Relaxed point defects in La6WO12 (R-3)

Each is one defect in a periodic cell, named by the atoms that it adds and removes. Nearby atoms may have rearranged, and its site needn't be the most stable one. Unless it was free, the lattice is the bulk crystal's, which may come from another functional.

O in place of one La atom (La17O37W3, charge -3), loosely relaxed in r2SCAN:
57
Lattice="0 0 -9.9353 5.1525 -8.9245 0 -5.1525 -8.9245 0" pbc="T T T"
W 5.1 -8.934 -9.905
La 2.367 -11.529 -9.776
La -1.593 -10.077 -9.782
La -0.83 -14.218 -9.725
O 0.801 -9.89 -9.251
O 1.356 -13.631 -9.207
O -2.167 -12.246 -9.216
O -3.576 -8.428 -8.865
O 3.98 -7.667 -8.831
O -0.726 -1.453 -8.829
O 1.112 -7.189 -7.72
O -1.605 -6.346 -7.715
O 0.493 -4.443 -7.73
O -1.319 -10.217 -7.366
O -0.806 -13.89 -7.31
O 2.08 -11.604 -7.317
La -2.45 -12.28 -6.756
La 0.838 -9.621 -6.808
La 1.531 -13.779 -6.74
W -0.01 -5.985 -6.651
La -2.798 -8.52 -6.59
O -3.887 -10.531 -6.448
La 3.559 -7.034 -6.441
La -0.865 -2.303 -6.419
O 2.976 -9.215 -5.956
O 0.749 -15.839 -5.937
O -0.437 -7.548 -5.594
O 1.6 -5.577 -5.591
O -1.126 -4.821 -5.612
O -1.34 -12.375 -4.454
O 0.55 -10.379 -4.353
O 1.262 -13.232 -4.296
O -2.913 -8.648 -4.293
O -1.08 -2.166 -4.175
O 3.76 -7.214 -4.021
La 2.792 -9.398 -3.503
La 0.832 -15.745 -3.439
W 0.077 -11.987 -3.301
La 2.385 -5.455 -3.161
La -1.517 -4.149 -3.152
La -0.874 -8.413 -3.109
O -3.309 -8.979 -2.908
O 1.303 -7.681 -2.615
O -2.144 -6.372 -2.607
O 0.738 -4.088 -2.561
O 1.77 -11.615 -2.265
O -0.439 -13.547 -2.236
O -0.818 -10.834 -2.097
O 3.561 -9.218 -1.102
O 0.4 -16.234 -0.997
O -4.065 -10.174 -0.745
O -0.798 -8.018 -0.67
O 2.185 -5.646 -0.709
O -1.364 -4.301 -0.634
La 0.84 -3.69 -0.284
La 1.565 -7.828 -0.212
La -2.43 -6.418 -0.203

O in place of one La atom (La17O37W3, charge -5), loosely relaxed in r2SCAN:
57
Lattice="0 0 -9.9353 5.1525 -8.9245 0 -5.1525 -8.9245 0" pbc="T T T"
W 0.006 -17.814 -9.918
La -0.865 -14.149 -9.748
La 2.421 -11.466 -9.661
La -1.575 -9.981 -9.651
O -2.097 -12.153 -9.254
O 0.814 -9.877 -9.209
O 1.336 -13.547 -9.146
O -3.594 -8.343 -8.872
O 4.011 -7.629 -8.862
O -0.626 -1.462 -8.937
O 0.961 -7.286 -7.788
O -1.7 -6.369 -7.657
O 0.429 -4.509 -7.645
O -0.812 -13.854 -7.318
O 2.247 -11.564 -7.231
O -1.241 -10.138 -7.243
O -3.925 -10.337 -6.861
La 1.527 -13.685 -6.707
La -2.42 -12.154 -6.65
La 0.91 -9.583 -6.745
W -0.039 -6.059 -6.623
La 3.618 -7.021 -6.488
La -2.79 -8.44 -6.436
La -0.627 -2.375 -6.147
O 0.75 -15.725 -5.914
O 3.083 -9.163 -5.899
O -0.504 -7.677 -5.578
O 1.582 -5.945 -5.647
O -1.127 -4.97 -5.489
O 1.306 -3.446 -4.952
O -1.089 -12.292 -4.552
O 0.671 -10.285 -4.276
O 1.37 -13.185 -4.197
O -3.03 -8.491 -4.112
O 3.738 -6.983 -4.024
O -1.146 -2.06 -3.968
La 0.818 -15.573 -3.463
La 2.814 -9.148 -3.479
La 2.321 -4.932 -3.489
W 0.173 -11.867 -3.218
La -0.943 -8.364 -3.124
La -1.466 -4.093 -3.033
O 1.212 -7.647 -2.609
O -2.175 -6.315 -2.511
O 0.713 -4.054 -2.264
O -0.501 -13.38 -2.212
O 1.753 -11.585 -2.134
O -0.863 -10.707 -2.132
O 0.45 -16.18 -1.066
O 3.577 -9.129 -1.111
O -3.964 -10.035 -0.857
O -0.857 -7.989 -0.652
O -1.381 -4.257 -0.531
O 2.105 -5.603 -0.419
La 1.532 -7.775 -0.261
La -2.456 -6.358 -0.133
La 0.844 -3.611 -0.083

O in place of one La atom (La17O37W3, charge -2, atomic moments summing to 0.9 μB), loosely relaxed in r2SCAN:
57
Lattice="0 0 -9.9353 5.1525 -8.9245 0 -5.1525 -8.9245 0" pbc="T T T"
W 5.11 -8.931 -9.91
La 2.371 -11.523 -9.781
La -1.577 -10.082 -9.773
La -0.838 -14.204 -9.724
O 0.805 -9.886 -9.258
O 1.358 -13.636 -9.225
O -2.165 -12.244 -9.208
O -3.561 -8.443 -8.861
O -0.684 -1.479 -8.855
O 3.998 -7.663 -8.836
O 1.12 -7.217 -7.68
O -1.593 -6.36 -7.732
O 0.486 -4.456 -7.716
O -1.313 -10.204 -7.356
O -0.79 -13.915 -7.298
O 2.103 -11.608 -7.328
La 1.558 -13.785 -6.775
La -2.429 -12.274 -6.755
La 0.853 -9.63 -6.813
W -0.013 -5.985 -6.652
La -2.79 -8.511 -6.603
O -3.864 -10.518 -6.42
La 3.567 -7.053 -6.436
La -0.847 -2.304 -6.416
O 0.809 -15.837 -5.856
O 2.994 -9.224 -5.938
O -0.515 -7.562 -5.58
O 1.586 -5.598 -5.58
O -1.131 -4.823 -5.616
O -1.346 -12.357 -4.454
O 0.556 -10.36 -4.357
O 1.242 -13.213 -4.326
O -3.051 -8.941 -4.18
O -1.065 -2.176 -4.162
O 3.759 -7.185 -4.02
La 2.833 -9.384 -3.497
La 0.743 -15.503 -3.436
W 0.075 -11.941 -3.312
La 2.357 -5.409 -3.152
La -1.523 -4.159 -3.159
La -0.796 -8.391 -3.125
O -3.343 -8.996 -2.868
O -2.174 -6.45 -2.692
O 1.308 -7.678 -2.625
O 0.715 -4.058 -2.55
O 1.754 -11.611 -2.271
O -0.435 -13.539 -2.249
O -0.84 -10.804 -2.128
O 3.559 -9.214 -1.086
O 0.434 -16.249 -1.031
O -4.052 -10.157 -0.782
O -0.795 -8.022 -0.7
O 2.173 -5.635 -0.707
O -1.379 -4.325 -0.666
La 0.83 -3.667 -0.265
La 1.563 -7.816 -0.196
La -2.429 -6.426 -0.215

O in place of one La atom (La17O37W3, charge -4, atomic moments summing to 0.8 μB), loosely relaxed in r2SCAN:
57
Lattice="0 0 -9.9353 5.1525 -8.9245 0 -5.1525 -8.9245 0" pbc="T T T"
W 0.004 -17.801 -9.898
La -0.848 -14.14 -9.712
La 2.408 -11.458 -9.716
La -1.559 -9.995 -9.661
O 1.348 -13.559 -9.153
O -2.126 -12.167 -9.183
O 0.816 -9.84 -9.218
O 4.003 -7.602 -8.854
O -0.63 -1.457 -8.888
O -3.606 -8.362 -8.833
O 1.051 -7.208 -7.763
O -1.618 -6.39 -7.719
O 0.44 -4.448 -7.666
O -0.813 -13.833 -7.28
O 2.182 -11.543 -7.268
O -1.263 -10.164 -7.245
La 0.891 -9.563 -6.772
La 1.532 -13.694 -6.719
W -0.048 -6.009 -6.656
La -2.433 -12.192 -6.627
O -3.905 -10.383 -6.631
La -2.775 -8.448 -6.421
La 3.591 -7 -6.448
La -0.751 -2.335 -6.282
O 0.753 -15.739 -5.918
O 3.045 -9.165 -5.914
O -0.444 -7.593 -5.579
O 1.606 -5.742 -5.629
O -1.219 -4.932 -5.589
O 1.111 -3.691 -4.864
O -1.211 -12.306 -4.46
O 0.617 -10.296 -4.297
O 1.322 -13.17 -4.234
O -2.972 -8.483 -4.11
O -1.096 -2.061 -4.06
O 3.76 -7.061 -4
La 0.852 -15.583 -3.472
La 2.803 -9.232 -3.473
W 0.141 -11.89 -3.228
La 2.332 -5.207 -3.235
La -0.912 -8.364 -3.123
La -1.426 -4.084 -3.096
O 1.261 -7.56 -2.642
O -2.144 -6.3 -2.537
O 0.731 -3.961 -2.285
O -0.448 -13.419 -2.181
O 1.785 -11.563 -2.194
O -0.828 -10.723 -2.089
O 0.462 -16.21 -1.059
O 3.553 -9.151 -1.078
O -3.977 -10.041 -0.826
O -0.834 -7.985 -0.668
O 2.187 -5.584 -0.638
O -1.376 -4.251 -0.563
La 1.551 -7.751 -0.249
La -2.441 -6.349 -0.168
La 0.842 -3.579 -0.113

O in place of one W atom (La18O37W2, charge -2, atomic moments summing to 1.7 μB), loosely relaxed in r2SCAN:
57
Lattice="0 0 -9.9353 5.1525 -8.9245 0 -5.1525 -8.9245 0" pbc="T T T"
O 4.496 -9.451 -9.913
La 2.139 -11.644 -9.794
La -1.669 -10.037 -9.795
La -0.895 -14.22 -9.674
O 0.803 -9.849 -9.226
O 1.327 -13.675 -9.127
O -2.2 -12.271 -9.125
O -0.706 -1.615 -9.069
O -2.958 -8.392 -8.83
O 3.523 -7.301 -8.782
O 0.917 -7.111 -7.709
O -1.645 -6.155 -7.601
O 0.444 -4.297 -7.637
O 2.157 -11.563 -7.35
O -1.31 -10.259 -7.251
O -0.759 -13.861 -7.205
La 0.827 -9.608 -6.856
La -2.421 -12.309 -6.791
La 1.555 -13.738 -6.735
W -0.032 -5.89 -6.604
La -2.723 -8.491 -6.537
La 3.58 -7.023 -6.495
La -0.837 -2.299 -6.389
O -3.848 -10.573 -6.029
O 0.788 -15.837 -5.923
O 3 -9.249 -5.927
O 1.619 -5.577 -5.588
O -0.505 -7.43 -5.515
O -1.125 -4.656 -5.514
O 0.563 -10.375 -4.467
O -1.573 -12.259 -4.36
O 1.153 -13.151 -4.336
O -2.991 -8.622 -3.988
O 3.82 -7.273 -3.997
O -0.77 -2.008 -4.017
La 2.744 -9.368 -3.575
La 0.872 -15.613 -3.533
La -3.541 -10.826 -3.442
W 0.022 -11.889 -3.327
La 2.441 -5.555 -3.151
La -0.815 -8.202 -3.137
La -1.572 -4.1 -3.116
O 0.753 -4.049 -2.744
O 1.43 -7.704 -2.612
O -2.131 -6.288 -2.644
O 1.662 -11.495 -2.309
O -0.969 -10.629 -2.318
O -0.459 -13.382 -2.22
O -3.599 -10.662 -1.183
O 0.526 -15.86 -1.091
O 3.481 -9.538 -0.914
O -0.75 -7.974 -0.785
O 2.142 -5.597 -0.815
O -1.415 -4.21 -0.708
La 0.846 -3.698 -0.264
La 1.549 -7.766 -0.14
La -2.382 -6.451 -0.107

O in place of one W atom (La18O37W2, charge -4), loosely relaxed in r2SCAN:
57
Lattice="0 0 -9.9353 5.1525 -8.9245 0 -5.1525 -8.9245 0" pbc="T T T"
La -0.769 -14.257 -9.795
La 2.434 -11.35 -9.82
La -1.634 -10.096 -9.804
O 1.417 -13.516 -9.173
O -2.122 -12.291 -9.185
O 0.744 -9.888 -9.194
O 3.47 -7.163 -8.787
O -0.149 -1.871 -8.742
O -3.623 -9.04 -8.61
O 0.101 -0.408 -8.613
O 0.436 -4.514 -7.796
O 0.889 -7.262 -7.677
O -1.713 -6.359 -7.656
O 2.22 -11.511 -7.334
O -1.351 -10.224 -7.264
O -0.714 -13.802 -7.197
La -2.428 -12.317 -6.859
La 1.591 -13.731 -6.822
La 0.831 -9.636 -6.83
W -0.054 -5.969 -6.677
La 3.617 -7.026 -6.548
La -2.745 -8.517 -6.359
La -0.831 -2.181 -6.398
O 0.802 -15.842 -5.994
O -3.784 -10.635 -5.891
O 3.007 -9.204 -5.948
O 1.582 -5.612 -5.661
O -1.132 -4.672 -5.634
O -0.564 -7.465 -5.497
O -1.596 -12.199 -4.453
O 1.134 -13.126 -4.426
O 0.553 -10.347 -4.442
O -3.036 -8.587 -3.972
O 3.833 -7.243 -3.967
O -0.779 -1.955 -3.988
La 0.838 -15.518 -3.416
W 0.011 -11.899 -3.363
La -3.539 -10.813 -3.432
La 2.73 -9.311 -3.411
La 2.397 -5.53 -3.24
La -1.577 -4.049 -3.22
La -0.842 -8.215 -3.118
O 0.728 -4.006 -2.796
O 1.298 -7.553 -2.726
O -2.033 -6.237 -2.721
O -0.58 -13.414 -2.37
O 1.592 -11.663 -2.3
O -0.965 -10.641 -2.313
O -3.518 -10.658 -1.178
O 0.752 -15.633 -1.131
O 2.924 -9.421 -1.128
O 2.206 -5.583 -0.905
O -1.364 -4.163 -0.811
O -0.883 -7.995 -0.721
La -2.378 -6.245 -0.258
La 0.909 -3.694 -0.312
La 1.605 -7.787 -0.183

O in place of one W atom (La18O37W2, charge -6), relaxed in r2SCAN:
57
Lattice="0 0 -9.9353 5.1525 -8.9245 0 -5.1525 -8.9245 0" pbc="T T T"
La -0.782 -14.252 -9.742
La -1.596 -10.048 -9.74
La 2.397 -11.559 -9.627
O -2.14 -12.273 -9.099
O 0.832 -9.85 -9.117
O 1.421 -13.639 -9.031
O 3.571 -7.22 -8.762
O -2.85 -8.423 -8.747
O -0.697 -2.242 -8.74
O 0.983 -7.198 -7.649
O -1.586 -6.176 -7.593
O 0.6 -4.46 -7.605
O -0.707 -13.839 -7.157
O -1.288 -10.307 -7.178
O 2.057 -11.583 -7.143
La -2.381 -12.33 -6.759
La 0.843 -9.607 -6.783
La 1.585 -13.796 -6.695
W 0.013 -5.955 -6.595
La -2.723 -8.53 -6.489
La 3.603 -7.014 -6.509
La -0.824 -2.322 -6.48
O 0.809 -15.894 -5.964
O -3.811 -10.604 -5.958
O 3.067 -9.23 -5.982
O -0.51 -7.542 -5.523
O 1.623 -5.644 -5.515
O -1.072 -4.712 -5.496
O -1.64 -12.213 -4.375
O 0.571 -10.402 -4.394
O 1.097 -13.186 -4.318
O 3.815 -7.134 -4.073
O -0.789 -1.999 -3.967
O -3.045 -8.629 -3.922
La 2.819 -9.248 -3.538
La 0.834 -15.597 -3.358
La -3.587 -10.814 -3.384
W -0.008 -11.907 -3.278
La -0.82 -8.237 -3.129
La 2.381 -5.516 -3.121
La -1.606 -4.068 -3.101
O -2.029 -6.291 -2.752
O 1.336 -7.593 -2.742
O 0.706 -3.996 -2.705
O -0.657 -13.4 -2.276
O -1.002 -10.625 -2.298
O 1.512 -11.717 -2.178
O 3.83 -8.496 -1.512
O 3.002 -9.679 -1.194
O 0.76 -15.537 -1.118
O -3.533 -10.632 -1.124
O -0.71 -8.013 -0.795
O 2.134 -5.591 -0.771
O -1.394 -4.284 -0.766
La 1.722 -7.831 -0.203
La 0.81 -3.602 -0.154
La -2.369 -6.443 -0.135

O in place of one W atom (La18O37W2, charge -8), loosely relaxed in r2SCAN:
57
Lattice="0 0 -9.9353 5.1525 -8.9245 0 -5.1525 -8.9245 0" pbc="T T T"
La -0.789 -14.26 -9.794
La 2.435 -11.404 -9.797
La -1.656 -10.035 -9.798
O 1.414 -13.551 -9.204
O -2.136 -12.3 -9.209
O 0.712 -9.854 -9.207
O 3.44 -7.164 -8.855
O -0.674 -2.365 -8.853
O -2.765 -8.321 -8.843
O 0.861 -7.263 -7.755
O -1.563 -6.024 -7.764
O 0.711 -4.544 -7.753
O -0.632 -13.895 -7.257
O 2.048 -11.455 -7.26
O -1.41 -10.356 -7.261
O 5.15 -8.926 -7.111
La 1.676 -13.684 -6.84
La -2.38 -12.468 -6.841
La 0.704 -9.559 -6.845
W -0.001 -5.949 -6.69
La -2.996 -8.649 -6.57
La 3.827 -7.197 -6.578
La -0.832 -2.012 -6.577
O 1.01 -15.643 -5.831
O -3.741 -10.905 -5.832
O 2.733 -9.158 -5.831
O -0.591 -7.488 -5.609
O 1.616 -5.687 -5.599
O -1.041 -4.676 -5.602
O 1.146 -13.072 -4.431
O -1.587 -12.313 -4.435
O 0.434 -10.326 -4.44
O -3.094 -8.648 -3.959
O 3.879 -7.28 -3.967
O -0.784 -1.923 -3.962
La 0.876 -15.519 -3.442
W -0.002 -11.901 -3.361
La -3.565 -10.853 -3.441
La 2.692 -9.334 -3.444
La 2.42 -5.553 -3.251
La -1.557 -4.053 -3.252
La -0.866 -8.235 -3.25
O 1.29 -7.546 -2.826
O -2.026 -6.267 -2.832
O 0.734 -4.037 -2.825
O -0.554 -13.407 -2.332
O 1.58 -11.621 -2.337
O -1.035 -10.668 -2.338
O 0.697 -15.656 -1.16
O -3.603 -10.634 -1.159
O 2.897 -9.418 -1.163
O -0.779 -8.018 -0.931
O 2.184 -5.596 -0.931
O -1.405 -4.238 -0.932
La 1.592 -7.799 -0.234
La -2.397 -6.407 -0.236
La 0.799 -3.652 -0.23

O in place of one W atom (La18O37W2, charge -1, atomic moments summing to 2.5 μB), loosely relaxed in r2SCAN:
57
Lattice="0 0 -9.9353 5.1525 -8.9245 0 -5.1525 -8.9245 0" pbc="T T T"
O 4.501 -9.468 -9.929
La 2.167 -11.623 -9.793
La -1.59 -10.08 -9.805
La -0.876 -14.221 -9.686
O 1.353 -13.671 -9.15
O 0.797 -9.856 -9.226
O -2.194 -12.267 -9.135
O -0.697 -1.641 -9.069
O -3.141 -8.42 -8.869
O 3.585 -7.323 -8.807
O 0.953 -7.138 -7.688
O 0.429 -4.325 -7.659
O -1.646 -6.269 -7.639
O 2.165 -11.571 -7.347
O -1.341 -10.226 -7.284
O -0.759 -13.865 -7.212
La 1.568 -13.765 -6.766
La -2.412 -12.317 -6.785
La 0.827 -9.63 -6.838
W -0.03 -5.916 -6.615
La 3.582 -7.043 -6.501
La -2.712 -8.506 -6.427
La -0.835 -2.296 -6.394
O -3.822 -10.582 -5.958
O 0.792 -15.86 -5.94
O 2.996 -9.265 -5.925
O 1.596 -5.584 -5.586
O -1.146 -4.685 -5.552
O -0.515 -7.454 -5.513
O 1.137 -13.149 -4.357
O -1.585 -12.241 -4.364
O 0.55 -10.359 -4.442
O -2.971 -8.608 -4.009
O 3.817 -7.251 -4.006
O -0.773 -2.012 -4.019
La 2.75 -9.354 -3.569
La 0.868 -15.582 -3.545
La -3.55 -10.804 -3.429
W 0.022 -11.896 -3.332
La -0.788 -8.213 -3.114
La 2.427 -5.543 -3.139
La -1.572 -4.096 -3.142
O 0.764 -3.984 -2.703
O 1.434 -7.692 -2.588
O -2.116 -6.289 -2.642
O 1.655 -11.51 -2.31
O -0.99 -10.641 -2.303
O -0.467 -13.394 -2.232
O 0.511 -15.833 -1.115
O -3.619 -10.494 -1.11
O 3.467 -9.554 -0.922
O 2.119 -5.573 -0.786
O -0.762 -7.974 -0.737
O -1.402 -4.216 -0.725
La -2.36 -6.376 -0.181
La 0.842 -3.658 -0.246
La 1.576 -7.764 -0.125

O in place of one W atom (La18O37W2, charge -3, atomic moments summing to 0.9 μB), loosely relaxed in r2SCAN:
57
Lattice="0 0 -9.9353 5.1525 -8.9245 0 -5.1525 -8.9245 0" pbc="T T T"
O 4.482 -9.445 -9.918
La 2.165 -11.655 -9.759
La -1.667 -10.057 -9.778
La -0.832 -14.321 -9.743
O 0.797 -9.862 -9.224
O 1.336 -13.668 -9.08
O -2.17 -12.305 -9.15
O -0.7 -1.635 -9.07
O -2.937 -8.448 -8.779
O 3.529 -7.375 -8.777
O 0.904 -7.104 -7.733
O 0.441 -4.284 -7.65
O -1.654 -6.141 -7.592
O 2.163 -11.56 -7.318
O -0.754 -13.887 -7.196
O -1.284 -10.288 -7.221
La 0.838 -9.604 -6.85
La -2.41 -12.325 -6.821
La 1.541 -13.756 -6.707
W -0.042 -5.885 -6.628
La -2.717 -8.49 -6.519
La 3.618 -7.044 -6.489
La -0.82 -2.296 -6.39
O 0.79 -15.861 -5.951
O -3.836 -10.576 -6.027
O 3.008 -9.259 -5.917
O 1.632 -5.581 -5.609
O -0.5 -7.431 -5.534
O -1.102 -4.645 -5.506
O 0.58 -10.331 -4.456
O -1.571 -12.194 -4.415
O 1.14 -13.132 -4.304
O -3.001 -8.63 -3.954
O 3.805 -7.26 -3.999
O -0.771 -2.003 -4.012
La 2.753 -9.359 -3.566
La 0.86 -15.601 -3.412
La -3.537 -10.819 -3.437
W -0.003 -11.861 -3.321
La -0.805 -8.198 -3.151
La 2.409 -5.551 -3.167
La -1.59 -4.084 -3.104
O -2.063 -6.28 -2.701
O 0.739 -4.041 -2.737
O 1.437 -7.698 -2.618
O 1.625 -11.486 -2.273
O -0.996 -10.576 -2.342
O -0.584 -13.301 -2.247
O 0.616 -15.691 -1.154
O -3.61 -10.667 -1.171
O 3.445 -9.554 -0.925
O -0.762 -7.993 -0.799
O 2.141 -5.622 -0.822
O -1.421 -4.217 -0.709
La 0.858 -3.71 -0.262
La 1.533 -7.789 -0.153
La -2.468 -6.49 -0.146

O in place of one W atom (La18O37W2, charge -5, atomic moments summing to 0.9 μB), loosely relaxed in r2SCAN:
57
Lattice="0 0 -9.9353 5.1525 -8.9245 0 -5.1525 -8.9245 0" pbc="T T T"
O 3.821 -9.246 -9.9
La -0.8 -14.191 -9.752
La -1.645 -10.027 -9.776
La 2.408 -11.532 -9.68
O 0.798 -9.868 -9.217
O 1.414 -13.607 -9.081
O -2.169 -12.257 -9.129
O -2.912 -8.41 -8.773
O 3.526 -7.124 -8.76
O -0.653 -2.315 -8.758
O 0.939 -7.22 -7.685
O -1.606 -6.17 -7.607
O 0.623 -4.482 -7.626
O -0.706 -13.819 -7.166
O 2.07 -11.557 -7.198
O -1.312 -10.279 -7.227
La -2.387 -12.311 -6.794
La 0.822 -9.613 -6.841
La 1.58 -13.763 -6.725
W -0.002 -5.953 -6.619
La -2.733 -8.504 -6.514
La 3.611 -7.005 -6.504
La -0.816 -2.314 -6.493
O 0.792 -15.863 -5.966
O -3.816 -10.591 -5.984
O 3.038 -9.224 -5.985
O -0.518 -7.52 -5.529
O 1.634 -5.682 -5.529
O -1.066 -4.687 -5.531
O 0.57 -10.339 -4.451
O -1.596 -12.189 -4.405
O 1.118 -13.154 -4.333
O -3.017 -8.62 -3.955
O 3.824 -7.25 -3.996
O -0.784 -1.976 -3.986
La 2.749 -9.332 -3.617
La 0.857 -15.593 -3.413
La -3.565 -10.808 -3.426
W 0.013 -11.868 -3.308
La -0.812 -8.206 -3.146
La 2.409 -5.536 -3.143
La -1.581 -4.071 -3.139
O 0.737 -4.02 -2.763
O 1.403 -7.65 -2.675
O -2.054 -6.286 -2.747
O -0.604 -13.317 -2.269
O 1.605 -11.56 -2.287
O -0.979 -10.581 -2.331
O 0.653 -15.615 -1.161
O -3.571 -10.632 -1.172
O 3.292 -9.478 -1.246
O -0.732 -7.969 -0.795
O 2.152 -5.604 -0.822
O -1.419 -4.267 -0.818
La 1.611 -7.789 -0.154
La -2.442 -6.45 -0.172
La 0.809 -3.632 -0.216

O in place of one W atom (La18O37W2, charge -7, atomic moments summing to 0.9 μB), loosely relaxed in r2SCAN:
57
Lattice="0 0 -9.9353 5.1525 -8.9245 0 -5.1525 -8.9245 0" pbc="T T T"
La -0.778 -14.251 -9.802
La 2.426 -11.4 -9.801
La -1.652 -10.048 -9.804
O 1.412 -13.546 -9.202
O -2.128 -12.301 -9.207
O 0.711 -9.862 -9.207
O 3.468 -7.217 -8.856
O -0.634 -2.318 -8.851
O -2.833 -8.316 -8.849
O 0.887 -7.257 -7.753
O -1.57 -6.068 -7.755
O 0.688 -4.533 -7.755
O -0.654 -13.903 -7.265
O 2.064 -11.468 -7.268
O -1.412 -10.328 -7.27
O 5.148 -8.921 -7.2
La 1.666 -13.693 -6.839
La -2.385 -12.448 -6.844
La 0.716 -9.566 -6.844
W 0.001 -5.952 -6.688
La -2.97 -8.634 -6.555
La 3.8 -7.176 -6.557
La -0.84 -2.037 -6.558
O 0.973 -15.66 -5.836
O -3.745 -10.864 -5.84
O 2.765 -9.175 -5.836
O -0.579 -7.49 -5.606
O 1.625 -5.684 -5.607
O -1.044 -4.679 -5.61
O 1.145 -13.074 -4.434
O -1.59 -12.305 -4.439
O 0.441 -10.326 -4.441
O -3.09 -8.643 -3.968
O 3.871 -7.282 -3.973
O -0.781 -1.927 -3.971
La 0.869 -15.519 -3.443
W -0.002 -11.9 -3.365
La -3.563 -10.853 -3.441
La 2.692 -9.339 -3.443
La -0.866 -8.234 -3.244
La 2.417 -5.556 -3.244
La -1.556 -4.051 -3.249
O 1.291 -7.553 -2.806
O -2.033 -6.263 -2.813
O 0.738 -4.036 -2.813
O -0.553 -13.411 -2.336
O 1.58 -11.618 -2.336
O -1.036 -10.667 -2.339
O 0.692 -15.662 -1.151
O -3.602 -10.622 -1.149
O 2.912 -9.423 -1.148
O -0.79 -8.017 -0.907
O 2.188 -5.606 -0.906
O -1.399 -4.226 -0.913
La 1.577 -7.813 -0.239
La -2.397 -6.383 -0.243
La 0.822 -3.661 -0.245

La in place of one O atom (La19O35W3, charge +1), loosely relaxed in r2SCAN:
57
Lattice="0 0 -9.9353 5.1525 -8.9245 0 -5.1525 -8.9245 0" pbc="T T T"
La -0.745 -14.214 -9.828
La 2.368 -11.483 -9.759
La -1.311 -10.208 -9.669
W 4.794 -9.152 -9.341
O 1.431 -13.562 -9.194
O -2.125 -12.292 -9.243
O 0.834 -9.838 -9.155
O -3.721 -8.759 -8.874
O 3.945 -7.489 -8.868
O -0.478 -2.057 -8.883
O 0.512 -4.559 -7.783
O -1.637 -6.361 -7.671
O 1.107 -7.252 -7.614
O -0.766 -13.94 -7.33
O 2.127 -11.537 -7.308
O -1.359 -10.218 -7.332
La -2.405 -12.388 -6.9
La 1.557 -13.735 -6.826
La 0.823 -9.613 -6.705
W -0.008 -5.965 -6.638
La -2.783 -8.508 -6.439
La 3.571 -7.061 -6.437
La -0.897 -2.272 -6.436
O -3.814 -10.632 -6.05
O 0.811 -15.816 -5.941
O 2.992 -9.242 -5.82
O -0.563 -7.563 -5.563
O -1.099 -4.734 -5.617
O 1.574 -5.619 -5.547
O -1.477 -12.175 -4.571
O 1.18 -12.961 -4.407
O 0.537 -10.18 -4.304
O 3.851 -7.218 -3.979
O -0.749 -2.048 -4.038
La -3.507 -11.036 -3.769
O -3.177 -8.678 -3.831
La 0.804 -15.215 -3.599
La 2.86 -9.344 -3.431
W -0.023 -11.793 -3.328
La -0.732 -8.221 -3.246
La -1.549 -4.079 -3.202
La 2.373 -5.618 -3.118
O -2.062 -6.296 -2.697
O 0.795 -3.986 -2.694
O 1.388 -7.709 -2.538
O -0.583 -13.374 -2.372
O -1.258 -10.642 -2.339
O 1.52 -11.5 -2.209
La -3.447 -8.642 -1.458
O 0.693 -15.66 -1.215
O -1.346 -4.147 -0.828
O 3.41 -9.333 -0.724
O -0.971 -8.084 -0.715
O 2.187 -5.654 -0.745
La 0.883 -3.706 -0.255
La 1.533 -7.763 -0.092
La -2.171 -6.118 -0.145

La in place of one O atom (La19O35W3, charge +3), loosely relaxed in r2SCAN:
57
Lattice="0 0 -9.9353 5.1525 -8.9245 0 -5.1525 -8.9245 0" pbc="T T T"
La -0.76 -14.209 -9.818
La 2.4 -11.466 -9.76
La -1.22 -10.196 -9.607
W 4.866 -8.995 -9.573
O -2.145 -12.245 -9.258
O 1.419 -13.567 -9.23
O 0.907 -9.801 -9.115
O -3.615 -8.83 -9.033
O 3.876 -7.477 -8.881
O -0.449 -1.801 -8.946
O 0.42 -4.488 -7.75
O 1.077 -7.179 -7.624
O -1.68 -6.351 -7.612
O -0.766 -13.937 -7.364
O 2.156 -11.546 -7.335
O -1.315 -10.222 -7.296
La -2.372 -12.38 -6.891
La 1.535 -13.72 -6.813
La 0.871 -9.606 -6.693
W -0.008 -5.948 -6.603
La -2.787 -8.494 -6.476
La 3.559 -7.044 -6.447
La -0.887 -2.323 -6.441
O -3.807 -10.659 -6.07
O 0.793 -15.802 -5.93
O 3.053 -9.249 -5.865
O -0.546 -7.566 -5.57
O 1.543 -5.574 -5.534
O -1.118 -4.765 -5.537
O -1.517 -12.234 -4.512
O 1.129 -12.97 -4.388
O 0.532 -10.206 -4.273
O 3.809 -7.185 -4
O -0.775 -2.1 -4.041
O -3.155 -8.69 -3.948
La -3.53 -11.032 -3.844
La 0.743 -15.25 -3.619
La 2.905 -9.318 -3.439
W -0.021 -11.819 -3.307
La -0.642 -8.22 -3.312
La 2.378 -5.55 -3.11
La -1.565 -4.11 -3.14
O 1.397 -7.661 -2.576
O 0.797 -3.889 -2.592
O -2.266 -6.365 -2.54
O -0.544 -13.4 -2.326
O -1.303 -10.655 -2.343
O 1.502 -11.522 -2.188
La -3.216 -8.634 -1.646
O 0.445 -16.113 -1.014
O 3.418 -9.308 -0.86
O -0.938 -8.096 -0.741
O 2.154 -5.618 -0.727
O -1.32 -4.202 -0.747
La 0.89 -3.75 -0.183
La 1.553 -7.759 -0.128
La -2.165 -6.149 -0.003
